Relaxed crystal structures

InTe3 (Cmcm), relaxed in r2SCAN+rVV10:
{"group": "Cmcm", "cell": {"a": 4.387, "b": 25.621, "c": 4.371}, "sites": [["In", "4c", 0, 0.1896, 0.25], ["Te", "4c", 0, 0.0746, 0.25], ["Te", "4c", 0, 0.3036, 0.25], ["Te", "4c", 0, 0.4332, 0.25]]}

Ni2ZrTe3 (P21/m), relaxed in r2SCAN+rVV10:
{"group": "P2_1/m", "cell": {"a": 7.423, "b": 3.895, "c": 10.276, "beta": 104.68}, "sites": [["Ni", "2e", 0.0408, 0.25, 0.4294], ["Ni", "2e", 0.5882, 0.25, 0.0892], ["Zr", "2e", 0.2086, 0.25, 0.6973], ["Te", "2e", 0.5873, 0.25, 0.845], ["Te", "2e", 0.7359, 0.25, 0.5135], ["Te", "2e", 0.9506, 0.25, 0.1648]]}

PdHfTe2 (P21/c), relaxed in r2SCAN+rVV10:
{"group": "P2_1/c", "cell": {"a": 8.308, "b": 6.847, "c": 8.462, "beta": 116.76}, "sites": [["Pd", "4e", 0.1068, 0.1583, 0.0632], ["Hf", "4e", 0.0269, 0.5356, 0.8095], ["Te", "4e", 0.2283, 0.732, 0.1595], ["Te", "4e", 0.3153, 0.2441, 0.4045]]}

PdHfTe2 (Pmna), relaxed in r2SCAN+rVV10:
{"group": "Pmna", "cell": {"a": 8.406, "b": 7.394, "c": 6.768}, "sites": [["Hf", "4e", 0.2915, 0, 0], ["Pd", "4h", 0, 0.1239, 0.1463], ["Te", "4h", 0, 0.2243, 0.7362], ["Te", "4g", 0.25, 0.3244, 0.25]]}

NiTiTe2 (Pmna), relaxed in r2SCAN+rVV10:
{"group": "Pmna", "cell": {"a": 7.829, "b": 7.278, "c": 6.374}, "sites": [["Ni", "4h", 0, 0.119, 0.1386], ["Ti", "4e", 0.2849, 0, 0], ["Te", "4g", 0.25, 0.3134, 0.25], ["Te", "4h", 0, 0.2134, 0.7477]]}

NiTiTe2 (Cmce), relaxed in r2SCAN+rVV10:
{"group": "Cmce", "cell": {"a": 7.828, "b": 14.537, "c": 6.372}, "sites": [["Ni", "8f", 0, 0.0597, 0.1386], ["Ti", "8d", 0.2849, 0, 0], ["Te", "8e", 0.25, 0.1571, 0.25], ["Te", "8f", 0, 0.1068, 0.7478]]}

HfTe3 (P21/m), relaxed in r2SCAN+rVV10:
{"group": "P2_1/m", "cell": {"a": 5.891, "b": 3.918, "c": 10.19, "beta": 98.04}, "sites": [["Hf", "2e", 0.2103, 0.25, 0.3334], ["Te", "2e", 0.0718, 0.25, 0.8291], ["Te", "2e", 0.5927, 0.25, 0.8346], ["Te", "2e", 0.7367, 0.25, 0.4487]]}

HfTe3 (P21/m), relaxed in LDA:
{"group": "P2_1/m", "cell": {"a": 5.815, "b": 3.807, "c": 9.889, "beta": 97.99}, "sites": [["Hf", "2e", 0.2101, 0.25, 0.3303], ["Te", "2e", 0.0757, 0.25, 0.8345], ["Te", "2e", 0.5879, 0.25, 0.8401], ["Te", "2e", 0.7363, 0.25, 0.4448]]}

Ni2Te (P-3m1), relaxed in r2SCAN+rVV10:
{"group": "P-3m1", "cell": {"a": 3.976, "c": 7.435}, "sites": [["Ni", "2c", 0, 0, 0.1614], ["Ni", "2d", "1/3", "2/3", 0.0561], ["Te", "2d", "1/3", "2/3", 0.7121]]}

Ni2Te (P4/nmm), relaxed in r2SCAN+rVV10:
{"group": "P4/nmm", "origin": 2, "cell": {"a": 3.827, "c": 5.957}, "sites": [["Ni", "2a", 0.75, 0.25, 0], ["Ni", "2c", 0.25, 0.25, 0.2796], ["Te", "2c", 0.25, 0.25, 0.7101]]}

NiTe2 (P-3m1), relaxed in r2SCAN+rVV10:
{"group": "P-3m1", "cell": {"a": 3.85, "c": 5.288}, "sites": [["Ni", "1a", 0, 0, 0], ["Te", "2d", "1/3", "2/3", 0.2459]]}

Ni2Te (P-3m1), relaxed in LDA:
{"group": "P-3m1", "cell": {"a": 3.932, "c": 7.222}, "sites": [["Ni", "2c", 0, 0, 0.1638], ["Ni", "2d", "1/3", "2/3", 0.0576], ["Te", "2d", "1/3", "2/3", 0.7072]]}
